Relaxed structures: amorphous SiO2/HfO2 with an oxide layer of 75% Mo and 25% Sm

Each slab has the added oxide between SiO2 below and HfO2 above. Learned potentials melted, quenched and relaxed it. DFT then relaxed only its middle, for up to 12 steps.

A slab (Hf24Mo6O117Si24Sm2), relaxed in r2SCAN:
173
Lattice="10.5 0 0 0 10.5 0 0 0 31" pbc="T T F"
O 8.882 0.385 5.229
O 0.942 1.291 5.322
O 6.196 0.616 5.541
O 3.593 0.827 5.456
O 0.524 9.231 5.451
O 0.556 6.672 5.683
Si 10.387 0.167 5.809
O 7.774 2.646 6.021
O 2.601 3.229 5.964
Si 7.65 1.052 6.074
Si 2.325 1.642 6.065
O 9.667 4.363 6.18
O 2.803 8.039 6.188
Si 1.197 8.036 6.304
Si 4.857 0.524 6.439
O 7.023 5.058 6.444
O 5.389 7.23 6.371
Si 0.125 5.529 6.749
Si 8.195 3.984 6.801
O 4.294 5.002 6.775
Si 5.708 5.776 7.032
Si 4.173 8.086 7.048
O 4.696 9.592 7.141
Si 2.924 4.26 7.179
O 10.269 0.291 7.419
O 1.544 5.079 7.409
O 7.701 0.554 7.626
O 2.305 1.253 7.668
O 4.858 1.587 7.697
O 9.619 6.216 7.843
O 0.794 8.129 7.901
O 8.791 8.791 8.323
Si 8.999 10.402 8.329
O 8.339 3.732 8.397
O 3.883 7.493 8.542
Si 3.509 1.893 8.575
O 3.242 3.494 8.584
O 5.988 5.991 8.62
Si 9.894 7.629 8.58
Si 4.942 6.846 9.607
O 9.247 0.414 9.804
Si 8.581 3.61 9.981
O 3.619 1.356 10.065
O 9.993 7.23 10.137
O 10.113 3.138 10.329
O 5.699 8.023 10.502
O 7.639 2.377 10.572
O 8.351 5.086 10.641
O 4.02 5.913 10.557
Si 8.307 0.931 11.01
Si 9.063 6.446 11.213
O 7.266 10.193 11.286
Si 3.179 1.933 11.524
O 1.556 1.7 11.584
O 3.511 3.526 11.606
Si 6.793 8.636 11.562
Si 0.107 2.388 11.706
O 7.948 7.529 11.658
Si 3.462 5.111 11.856
O 9.417 1.336 12.141
O 1.965 5.48 12.382
O 9.94 6.051 12.492
O 4.007 1.143 12.629
O 0.212 3.516 12.838
O 10.293 9.258 12.938
O 4.484 5.602 13.025
Si 0.558 5.066 13.104
O 6.224 8.754 13.121
O 2.165 10.053 14.218
Sm 4.357 10.366 14.282
Mo 0.495 9.498 14.453
O 6.373 6.564 14.637
Si 6.874 8.13 14.57
O 0.459 5.155 14.702
Mo 4.683 5.767 14.876
O 2.951 6.312 15.036
O 8.384 8.292 14.998
O 4.798 4.151 15.262
O 0.707 7.968 15.323
O 5.841 8.954 15.538
O 10.214 0.222 15.627
O 5.345 1.441 15.644
Si 0.03 4.706 16.2
O 8.121 1.573 16.308
O 0.594 3.191 16.485
O 9.005 5.148 16.521
O 3.354 8.832 16.731
O 4.674 6.633 16.811
O 6.779 3.796 16.904
Sm 9.501 7.445 16.882
Mo 6.4 1.607 17.015
Hf 2.559 6.844 16.958
O 2.79 1.349 17.142
O 0.807 5.81 17.145
O 2.989 4.305 17.212
Mo 9.479 0.668 17.394
O 7.234 6.865 17.448
Hf 5.294 8.542 17.475
O 6.417 10.439 17.613
Mo 2.098 2.934 17.724
O 8.918 9.59 17.762
Mo 7.233 5.126 17.937
O 1.204 8.201 17.932
Hf 2.345 9.971 18.139
O 0.605 0.696 18.156
O 5.492 2.329 18.41
O 8.665 1.613 18.758
O 4.24 9.929 18.791
O 0.826 3.391 18.971
O 8.5 4.673 19.105
O 2.949 6.63 19.12
O 5.862 5.125 19.189
O 9.613 7.369 19.4
O 5.749 7.963 19.39
O 3.066 2.749 19.478
Hf 1.052 7.292 19.897
O 1.829 9.375 20.031
Hf 4.984 2.703 20.337
Hf 4.605 6.472 20.262
O 6.466 1.136 20.509
Hf 5.253 9.855 20.565
Hf 8.488 1.565 20.785
Hf 1.548 3.344 20.831
O 0.603 5.354 20.844
Hf 9.098 4.823 21.036
Hf 8.819 8.317 21.027
O 9.578 10.308 20.956
O 4.057 1.062 21.107
O 9.929 3 21.093
O 3.824 4.605 21.074
O 3.973 8.249 21.197
O 1.372 1.465 21.431
O 7.413 3.331 21.374
O 7.094 9.351 21.398
O 7.881 6.507 21.486
O 0.303 8.081 21.617
Hf 1.036 10.099 21.675
O 5.27 6.419 22.379
O 5.174 2.944 22.542
O 5.097 9.972 22.747
O 8.494 1.226 22.985
O 2.726 3.067 23.122
O 8.642 4.718 23.078
O 8.597 8.337 23.11
O 2.592 9.928 23.123
Hf 4.179 1.256 23.169
Hf 4.16 4.726 23.162
O 2.875 6.458 23.218
Hf 4.208 8.125 23.212
Hf 7.091 2.976 23.43
Hf 7.09 6.48 23.43
Hf 7.091 9.977 23.433
O 6.202 4.728 24.048
O 6.201 1.227 24.055
O 0.176 2.967 24.086
O 0.175 6.473 24.089
O 6.2 8.227 24.057
O 0.175 9.971 24.098
Hf 9.613 1.225 24.802
Hf 9.614 4.726 24.79
Hf 9.613 8.226 24.798
O 3.253 1.223 24.976
Hf 1.927 2.972 25.023
O 3.255 4.727 24.974
Hf 1.928 6.474 25.025
O 3.257 8.226 24.986
Hf 1.928 9.971 25.028
O 8.399 2.975 25.149
O 8.397 6.469 25.145
O 8.396 9.971 25.155
O 0.887 1.226 25.872
O 0.888 4.72 25.862
O 0.886 8.22 25.87

A slab (Hf24Mo6O117Si24Sm2), relaxed in r2SCAN:
173
Lattice="10.5 0 0 0 10.5 0 0 0 31" pbc="T T F"
O 8.595 2.858 5.496
O 0.786 3.398 5.672
O 10.207 0.818 5.76
O 5.875 2.416 5.817
O 2.65 5.409 5.835
O 3.262 2.797 5.971
O 3.583 8.041 6.044
O 1.741 9.798 6.036
Si 10.053 2.413 6.098
O 4.184 0.282 6.256
Si 7.246 3.088 6.397
Si 2.167 3.931 6.376
Si 4.482 1.883 6.502
O 9.866 8.601 6.455
O 5.073 6.066 6.608
Si 3.532 6.531 6.648
O 7.477 7.368 6.646
Si 3.209 9.513 6.632
Si 0.245 10.005 6.571
O 7.181 4.684 6.68
Si 6.567 6.095 7.183
Si 8.673 8.107 7.479
O 10.048 2.59 7.708
O 7.49 2.323 7.806
O 2.063 4.099 8.01
O 4.572 2.184 8.091
O 2.935 6.519 8.169
O 3.147 9.309 8.234
O 0.291 10.341 8.161
O 8.343 9.506 8.273
Si 8.811 2.454 8.728
O 8.938 7.068 8.748
O 6.499 6.269 8.804
Si 2.335 5.307 9.081
Si 9.527 10.202 9.17
Si 4.029 2.96 9.496
O 8.952 1.133 9.632
O 8.718 3.701 9.729
O 3.735 4.585 9.667
Si 7.703 6.815 9.767
Si 3.406 9.195 9.814
O 5.018 9.093 9.906
O 2.632 2.316 10.027
O 1.092 5.367 10.053
O 7.404 8.244 10.432
O 2.601 7.948 10.543
O 10.013 9.452 10.517
O 5.234 2.705 10.597
O 2.996 10.447 10.708
O 8.005 5.822 10.983
Si 6.106 8.911 11.064
Si 8.502 4.306 11.201
Si 2.324 1.312 11.268
O 0.711 1.063 11.495
Si 0.781 5.293 11.651
O 9.964 4.39 11.943
Si 0.061 10.126 11.903
O 6.536 10.267 11.875
O 7.334 3.512 12.014
O 0.543 6.854 11.995
Si 1.832 7.851 11.989
Si 5.754 3.095 12.07
O 5.497 7.847 12.117
O 2.158 4.847 12.42
O 1.306 9.262 12.5
O 2.952 1.808 12.636
O 4.869 4.342 12.722
O 9.44 10.062 13.047
O 5.601 1.857 13.15
O 2.848 7.219 13.082
Si 6.094 0.303 13.35
Mo 3.645 5.551 13.469
Si 5.629 8.103 13.716
O 5.033 9.658 13.907
O 4.926 6.712 14.241
O 7.157 8.197 14.198
O 7.198 0.471 14.549
O 0.681 2.781 14.664
Hf 8.701 9.346 14.721
Sm 2.968 2.216 14.758
O 3.094 4.78 14.878
O 8.35 2.956 14.96
O 2.441 0.094 15.392
O 9.649 7.906 15.52
Mo 9.819 2.361 15.661
O 9.991 0.483 15.752
O 4.831 2.628 15.978
O 3.185 7.906 16.086
Hf 6.653 1.833 16.186
O 5.524 5.09 16.195
Mo 2.46 9.327 16.627
O 6.107 7.746 16.96
O 5.973 0.363 17.078
O 8.482 1.638 17.237
O 10.247 3.288 17.189
Mo 6.49 6.08 17.23
O 0.745 9.059 17.208
O 2.557 2.69 17.313
O 0.795 5.901 17.326
O 8.299 5.898 17.346
Hf 9.967 7.275 17.439
O 8.478 9.237 17.643
O 6.711 3.333 17.767
Hf 4.561 3.653 17.785
Hf 9.753 0.125 17.886
O 3.376 10.04 18.008
Hf 1.37 4.272 18.314
O 3.227 4.886 18.509
Sm 6.35 9.4 18.622
Hf 8.537 3.28 18.736
O 5.802 5.639 18.826
Hf 2.611 1.333 18.881
O 0.85 0.282 19.13
O 4.417 2.277 19.294
O 10.088 4.495 19.442
O 10.047 7.793 19.377
O 9.132 1.51 19.628
O 1.413 2.661 19.742
O 4.765 8.128 19.773
O 6.214 0.701 20.157
O 7.498 8.02 20.189
O 7.731 4.346 20.301
Hf 6.708 6.253 20.628
O 3.084 0.794 20.82
Hf 0.166 1.249 20.898
Mo 4.842 1.285 21.08
Hf 9.45 8.008 21.227
O 2.498 8.206 21.202
Hf 9.516 4.78 21.421
Mo 4.151 8.221 21.432
O 10.317 9.881 21.677
O 5.333 2.787 21.789
O 0.142 6.412 21.79
O 5.138 6.583 21.826
O 10.387 2.975 21.873
O 8.192 6.332 21.851
O 4.987 9.869 21.862
O 4.039 1.161 23.519
O 9.29 1.167 23.513
O 4.035 4.665 23.516
O 9.284 4.666 23.514
O 4.038 8.165 23.519
O 9.287 8.158 23.516
O 1.315 1.16 23.715
O 6.567 1.161 23.705
O 1.313 4.661 23.719
O 6.563 4.661 23.706
O 1.315 8.155 23.717
O 6.564 8.162 23.707
Hf 0.2 2.91 24
Hf 5.449 2.91 23.997
Hf 0.198 6.408 24.006
Hf 5.448 6.411 23.996
Hf 0.202 9.908 24
Hf 5.448 9.911 24
Hf 2.786 1.158 25.104
Hf 8.036 1.161 25.096
Hf 2.787 4.659 25.105
Hf 8.033 4.66 25.098
Hf 2.786 8.157 25.106
Hf 8.034 8.16 25.098
O 1.638 2.909 25.531
O 4.079 2.91 25.47
O 6.886 2.911 25.523
O 9.327 2.913 25.469
O 1.639 6.408 25.537
O 4.082 6.411 25.473
O 6.887 6.411 25.522
O 9.328 6.41 25.478
O 1.637 9.907 25.529
O 4.08 9.913 25.476
O 6.887 9.911 25.524
O 9.328 9.914 25.466

A slab (Hf24Mo6O117Si24Sm2), relaxed in r2SCAN:
173
Lattice="10.5 0 0 0 10.5 0 0 0 30" pbc="T T F"
O 2.804 2.815 5.099
O 8.186 3.61 5.08
O 5.684 2.677 5.247
O 4.209 0.537 5.31
O 9.304 6.249 5.337
O 0.268 4.088 5.42
O 7.726 0.898 5.464
O 0.856 7.983 5.522
Si 4.201 2.12 5.672
O 6.186 9.282 5.743
Si 7.235 2.443 5.755
Si 9.264 4.665 5.754
O 3.549 8.567 5.83
O 8.827 8.846 5.763
Si 1.425 3.113 5.991
Si 9.853 7.605 6.073
Si 4.667 9.713 6.131
Si 7.643 9.903 6.156
O 0.707 1.694 6.385
Si 2.077 8.446 6.505
O 1.689 9.894 7.11
O 4.124 2.274 7.278
O 8.797 4.752 7.308
O 7.365 2.613 7.377
O 1.978 3.761 7.376
Si 0.971 0.713 7.667
O 2.145 7.383 7.738
O 10.065 7.369 7.699
O 4.688 10.034 7.719
O 7.71 10.076 7.766
Si 2.926 2.761 8.245
Si 7.881 3.848 8.295
O 10.11 0.345 8.43
O 1.993 1.491 8.675
Si 0.854 7.152 8.703
O 6.688 4.844 8.78
Si 8.673 10.379 9.017
Si 4.805 10.16 9.302
O 3.539 3.675 9.379
O 0.951 5.698 9.474
O 8.863 3.532 9.552
O 5.043 1.206 9.662
O 0.821 8.218 9.919
O 8.085 1.035 9.983
O 8.772 9.098 10.032
O 6.024 9.328 9.977
O 6.178 6.79 10.23
O 3.509 9.677 10.15
Si 6.285 5.104 10.375
O 6.266 3.326 10.559
Si 3.665 4.018 10.925
Si 5.48 2.029 10.963
Si 5.993 8.111 11.044
Si 8.765 3.988 11.112
O 4.743 5.159 11.132
Si 1.019 5.271 11.051
O 7.655 5.133 11.338
O 2.176 4.209 11.508
Si 0.914 8.052 11.534
Si 7.991 1.248 11.593
O 10.171 4.623 11.569
Si 8.68 9.014 11.647
O 4.086 2.599 11.653
Si 3.503 9.475 11.779
O 1.416 6.573 11.905
O 6.406 1.187 11.993
O 8.652 2.64 12.029
O 4.685 8.312 12.047
O 7.266 8.302 12.13
O 1.965 9.102 12.093
O 9.949 8.216 12.21
O 8.727 10.496 12.305
O 3.782 0.231 12.702
Sm 2.936 2.003 13.612
O 4.379 3.77 14.069
O 7.048 5.28 14.313
O 1.746 8.056 14.45
Sm 6.343 7.768 14.632
O 6.431 10.072 14.594
O 1.056 2.113 14.89
O 6.534 2.603 15.016
Mo 5.664 4.502 15.029
O 4.828 6.192 15.079
O 10.284 6.027 15.343
O 4.141 1.184 15.363
Mo 5.877 1 15.48
O 2.527 5.641 15.696
Mo 1.342 6.986 15.68
O 9.108 2.249 16.199
O 7.692 7.48 16.364
Mo 0.273 2.311 16.476
O 5.494 4.492 16.881
O 5.261 7.901 16.932
O 0.067 7.975 16.856
O 0.782 3.942 17.048
Hf 9.226 6.447 17.001
Hf 3.97 6.325 17.054
O 6.238 0.699 17.155
O 2.372 7.571 17.287
O 0.945 0.826 17.391
O 7.783 5.608 18.313
Hf 6.73 7.625 18.296
O 2.891 5.317 18.555
O 0.079 5.968 18.736
O 8.933 7.759 18.689
O 10.271 2.464 18.837
O 7.49 2.568 18.814
Hf 0.687 8.089 18.823
O 4.993 2.572 18.885
O 5.25 6.209 18.907
O 2.204 2.358 19.04
Hf 6.298 4.223 19.018
O 7.007 9.481 18.997
O 2.02 9.698 18.966
O 4.472 9.814 19.006
Hf 1.161 4.223 19.132
O 10.142 9.911 19.142
Hf 6.331 0.908 19.221
Mo 1.06 0.815 19.338
O 2.455 7.701 20.135
Hf 8.884 2.631 20.331
Hf 3.72 5.967 20.334
Hf 8.924 6.094 20.268
Hf 8.572 9.248 20.348
Mo 3.517 9.348 20.331
Hf 3.712 2.551 20.408
O 7.95 0.764 20.528
O 7.733 4.38 20.529
O 7.489 7.489 20.596
O 2.587 0.616 20.687
O 2.499 4.301 20.731
O 5.053 4.325 20.745
O 10.284 4.316 20.74
O 0.08 1.155 20.841
O 10.245 7.802 20.793
O 4.74 7.99 20.845
O 5.116 0.929 20.868
O 3.88 2.579 22.463
O 9.13 2.587 22.466
O 3.885 6.085 22.462
O 9.133 6.084 22.467
O 3.883 9.59 22.466
O 9.134 9.584 22.467
O 1.158 2.585 22.662
O 6.408 2.582 22.66
O 1.161 6.083 22.656
O 6.411 6.085 22.663
O 1.16 9.584 22.664
O 6.413 9.585 22.657
Hf 5.298 4.333 22.946
Hf 5.299 7.835 22.948
Hf 0.046 0.833 22.95
Hf 5.294 0.833 22.95
Hf 0.044 4.334 22.95
Hf 0.047 7.833 22.951
Hf 2.632 2.583 24.049
Hf 7.879 2.583 24.05
Hf 2.633 6.082 24.045
Hf 7.882 9.584 24.05
Hf 7.883 6.083 24.053
Hf 2.632 9.583 24.051
O 3.925 0.835 24.426
O 9.174 0.836 24.421
O 3.927 4.333 24.416
O 9.176 4.335 24.425
O 3.927 7.835 24.417
O 9.177 7.833 24.423
O 1.484 0.834 24.477
O 6.733 0.833 24.476
O 1.486 4.336 24.475
O 6.734 4.333 24.475
O 1.486 7.831 24.476
O 6.735 7.837 24.478

A slab (Hf24Mo6O117Si24Sm2), relaxed in r2SCAN:
173
Lattice="10.5 0 0 0 10.5 0 0 0 30" pbc="T T F"
O 7.322 1.73 5.039
O 6.641 9.567 5.119
O 9.236 10.458 5.147
O 7.495 7.1 5.305
O 0.609 8.67 5.264
O 7.77 4.581 5.357
O 1.306 0.767 5.507
Si 7.697 0.242 5.591
O 10.034 6.24 5.57
O 4.83 7.526 5.706
O 2.22 6.694 5.764
Si 0.179 10.134 5.802
Si 7.357 3.101 5.945
Si 8.454 5.959 5.947
Si 6.352 8.117 5.851
O 3.028 2.708 5.978
O 4.219 4.967 6.067
Si 0.727 7.261 6.064
Si 3.73 6.478 6.331
O 5.844 3.1 6.563
Si 1.938 1.7 6.679
Si 4.263 3.494 6.734
O 8.655 2.882 6.874
O 7.672 0.173 7.225
O 6.643 8.289 7.434
O 0.143 10.117 7.432
O 0.671 2.4 7.48
O 8.443 6.073 7.58
O 0.541 7.594 7.665
O 2.887 0.908 7.766
O 3.634 6.554 7.928
Si 9.725 2.888 8.061
Si 7.491 9.409 8.234
O 3.903 3.24 8.326
Si 0.024 8.908 8.513
O 10.012 4.357 8.696
O 8.913 8.823 8.783
Si 3.515 1.779 9.05
Si 9.032 5.609 9.006
O 8.997 2.05 9.24
Si 3.441 6.651 9.507
O 6.585 9.79 9.461
O 4.92 1.28 9.745
O 2.051 7.398 9.825
O 0.824 9.52 9.796
O 10.004 6.562 9.928
O 7.751 5.318 9.964
O 2.34 1.693 10.178
O 4.558 7.635 10.177
O 3.237 5.226 10.258
Si 6.056 0.371 10.503
Si 1.568 8.537 10.827
Si 8.78 2.04 10.852
O 7.428 1.088 11.069
O 10.306 1.727 11.368
Si 10.35 6.514 11.522
Si 1.451 1.921 11.563
O 8.345 3.424 11.58
Si 7.83 4.952 11.561
Si 4.505 8.477 11.577
O 5.261 9.898 11.557
Si 2.56 4.892 11.713
O 0.34 8.082 11.847
O 2.845 8.826 11.824
O 1.854 3.477 11.863
O 1.269 5.869 11.993
O 9.04 5.878 12.205
O 6.429 5.257 12.283
O 5.023 7.46 12.708
O 3.759 5.155 12.761
O 1.853 1.088 12.853
Si 5.179 5.876 13.141
O 6.279 2.28 13.467
Sm 1.562 8.136 14.049
O 5.856 10.072 14.248
O 9.989 7.269 14.385
O 8.541 0.765 14.636
Mo 6.708 1.075 14.59
O 5.382 5.726 14.721
O 3.634 8.215 14.939
O 1.842 6.007 14.968
Sm 1.939 1.613 15.06
O 0.753 9.857 15.055
O 7.878 5.721 15.179
O 3.79 0.52 15.401
O 3.125 3.68 15.773
Mo 9.15 6.786 15.848
Mo 4.475 9.419 15.883
Hf 9.617 10.438 16.097
O 6.248 1.552 16.226
O 0.562 3.637 16.278
Mo 1.94 4.863 16.303
O 6.096 8.73 16.4
Mo 6.227 5.629 16.45
O 8.951 8.51 16.552
O 0.425 1.263 16.748
O 10.316 5.967 16.796
O 6.32 4.037 16.967
O 4.89 6.244 17.355
O 8.679 2.718 17.474
O 7.637 6.54 17.543
O 3.729 9.352 17.468
O 8.216 0.123 17.595
O 2.453 5.763 17.733
Mo 10.333 2.739 18.023
Hf 7.316 8.815 18.06
Hf 6.722 1.578 18.277
O 4.683 1.433 18.57
O 1.662 3.249 18.789
O 6.29 10.219 19.047
O 9.929 4.343 19.128
O 10.469 7.47 19.135
O 5.354 7.842 19.139
O 10.259 1.397 19.16
Hf 3.75 6.347 19.349
O 4.487 4.379 19.361
Hf 9.015 6.191 19.492
Hf 4.237 9.813 19.517
O 7.033 2.932 19.643
Hf 3.491 2.579 19.716
O 7.989 8.09 19.807
O 2.824 8.191 19.826
O 2.674 0.539 19.974
O 2.14 5.785 20.499
O 7.358 5.771 20.6
Hf 1.061 7.702 20.721
Hf 0.842 4.182 20.797
Hf 6.01 4.179 20.765
Hf 0.897 0.945 20.907
Hf 6.311 7.654 20.906
O 2.144 2.684 21.223
O 10.132 6.015 21.245
O 4.89 6.148 21.191
O 0.229 9.544 21.193
O 4.799 2.64 21.282
O 5.011 9.311 21.28
O 10.153 2.553 21.356
O 6.136 0.775 22.942
O 0.885 4.273 22.949
O 6.133 4.278 22.942
O 0.887 7.779 22.948
O 6.135 7.774 22.94
O 0.886 0.775 22.953
O 3.608 0.778 23.135
O 8.861 0.776 23.142
O 3.604 4.276 23.134
O 8.859 4.277 23.142
O 3.609 7.776 23.142
O 8.857 7.779 23.137
Hf 4.724 2.528 23.422
Hf 9.976 2.527 23.434
Hf 4.722 6.025 23.424
Hf 9.972 6.029 23.427
Hf 4.724 9.528 23.422
Hf 9.976 9.526 23.433
Hf 2.143 0.775 24.534
Hf 7.388 0.774 24.528
Hf 2.138 4.274 24.532
Hf 7.385 4.276 24.529
Hf 2.138 7.776 24.533
Hf 7.385 7.775 24.527
O 0.844 2.527 24.91
O 6.092 2.529 24.895
O 0.84 6.03 24.9
O 6.088 6.027 24.899
O 0.846 9.525 24.908
O 6.092 9.527 24.896
O 3.288 2.526 24.951
O 8.533 2.526 24.955
O 3.283 6.022 24.953
O 8.53 6.028 24.951
O 3.288 9.529 24.951
O 8.534 9.524 24.955

A slab (Hf24Mo6O117Si24Sm2), relaxed in r2SCAN:
173
Lattice="10.5 0 0 0 10.5 0 0 0 30" pbc="T T F"
O 2.17 0.05 5.045
O 9.89 1.242 5.004
O 4.675 0.869 5.07
O 7.197 1.579 5.247
O 4.207 8.718 5.406
O 5.341 3.475 5.525
Si 0.76 0.581 5.697
Si 3.661 10.243 5.675
Si 5.706 1.906 5.79
O 4.379 6.017 5.784
O 2.787 3.875 5.886
Si 8.631 1.666 5.997
Si 4.265 4.461 6.239
Si 4.683 7.5 6.397
O 0.191 9.733 6.404
O 1.183 1.843 6.623
O 8.65 3.185 6.586
O 0.354 4.46 6.555
O 6.298 7.531 6.658
Si 1.56 3.396 6.834
O 8.454 5.859 6.961
O 8.646 0.603 7.24
Si 9.352 4.511 7.19
O 3.704 10.429 7.3
O 5.608 1.663 7.407
Si 7.62 7.162 7.545
O 8.622 8.437 7.542
Si 9.533 9.768 7.547
O 3.813 7.754 7.753
O 4.452 4.374 7.863
Si 4.726 0.668 8.33
O 2.054 3.38 8.379
O 9.582 4.357 8.786
O 5.84 10.152 8.936
O 6.986 7.52 9.058
O 9.988 9.736 9.051
O 3.648 1.371 9.304
Si 4.729 4.814 9.365
Si 3.66 7.584 9.352
Si 2.206 2.127 9.529
O 6.312 5.081 9.639
O 0.94 1.113 9.677
O 3.735 6.021 9.724
O 2.215 8.165 9.686
O 10.44 6.845 9.831
Si 6.269 8.815 9.793
Si 9.957 5.293 10.093
O 4.801 8.293 10.252
Si 10.458 0.005 10.364
O 4.411 3.68 10.427
Si 1 7.793 10.678
O 8.595 5.377 10.935
O 0.591 4.645 11.039
O 7.215 9.313 11.005
O 2.264 2.563 11.089
Si 7.035 5.148 11.09
O 9.2 0.586 11.218
O 0.525 9.247 11.242
Si 3.491 3.376 11.712
Si 7.833 0.011 11.926
O 1.504 6.922 11.947
O 6.741 1.215 11.968
O 6.777 3.819 11.971
O 6.485 6.374 12.021
Si 1.383 5.325 12.315
O 2.884 4.682 12.423
O 4.492 2.493 12.623
Si 6.121 2.526 12.649
O 8.08 9.98 13.432
O 0.625 5.182 13.699
Mo 6.655 6.357 13.896
O 6.376 2.586 14.263
O 8.214 5.782 14.431
O 5.439 5.357 14.498
O 6.443 8.02 14.528
O 6.236 0.179 15.116
O 9.043 8.24 15.085
Sm 10.47 6.498 15.246
O 1.024 10.179 15.198
Mo 7.748 9.398 15.284
O 3.974 2.925 15.545
Mo 5.396 1.716 15.598
O 2.137 7.091 15.835
O 8.927 0.178 16.053
O 4.079 0.482 16.291
O 8.723 3.101 16.331
Mo 0.188 10.405 16.636
O 4.41 5.637 16.946
O 4.355 8.421 16.888
O 7.149 8.925 16.969
O 6.064 2.27 17.099
Mo 3.348 7.08 17.099
O 9.914 5.5 17.18
O 0.56 1.585 17.26
Hf 3.649 3.774 17.324
O 7.113 5.134 17.374
O 0.085 8.768 17.43
Mo 8.672 4.263 17.533
O 2.008 4.679 17.749
Si 3.459 0.408 17.761
O 2.13 10.004 17.909
O 3.071 1.956 18.2
O 2.505 7.198 18.768
O 4.585 10.461 18.932
O 10.068 3.702 19.046
O 7.786 7.037 19.043
Hf 6.675 8.722 18.951
O 4.805 3.964 19.098
O 7.423 0.076 19.166
O 10.156 0.125 19.227
O 7.607 3.64 19.181
O 5.228 7.176 19.222
Hf 0.919 1.871 19.274
Sm 6.188 1.855 19.392
Hf 6.449 5.483 19.408
Hf 0.966 8.979 19.438
Hf 1.09 5.325 19.451
O 0.062 7.109 19.507
O 1.927 3.408 20.146
O 1.974 0.576 20.325
Hf 8.809 0.118 20.749
Hf 3.853 7.217 20.723
Hf 8.909 3.573 20.84
O 2.59 5.628 20.804
Hf 8.99 7.118 20.777
O 2.549 8.732 20.773
O 7.787 8.789 20.791
Hf 3.705 3.841 20.85
Hf 3.718 10.458 20.874
O 7.766 5.401 20.96
O 4.656 1.906 21.143
O 7.718 1.88 21.07
O 10.265 1.956 21.144
O 10.31 5.25 21.231
O 5.098 5.409 21.226
O 10.284 8.96 21.236
O 5.055 8.912 21.261
O 3.87 0.15 22.91
O 9.12 0.147 22.904
O 3.879 3.643 22.909
O 9.13 3.636 22.905
O 9.124 7.146 22.906
O 3.872 7.152 22.913
O 1.148 0.147 23.104
O 6.398 0.145 23.105
O 1.157 3.644 23.097
O 6.407 3.645 23.097
O 1.15 7.146 23.104
O 6.399 7.147 23.107
Hf 0.036 1.896 23.389
Hf 5.285 1.897 23.392
Hf 0.041 5.392 23.388
Hf 5.29 5.394 23.394
Hf 0.035 8.897 23.39
Hf 5.283 8.898 23.398
Hf 2.619 0.147 24.494
Hf 7.871 0.145 24.49
Hf 2.623 3.644 24.491
Hf 7.874 3.641 24.488
Hf 2.621 7.146 24.495
Hf 7.873 7.144 24.491
O 1.471 1.9 24.919
O 3.914 1.897 24.867
O 6.723 1.898 24.918
O 9.164 1.891 24.863
O 1.477 5.394 24.918
O 3.917 5.395 24.863
O 6.729 5.392 24.918
O 9.168 5.391 24.856
O 1.471 8.897 24.917
O 3.912 8.902 24.87
O 6.724 8.895 24.921
O 9.164 8.896 24.861
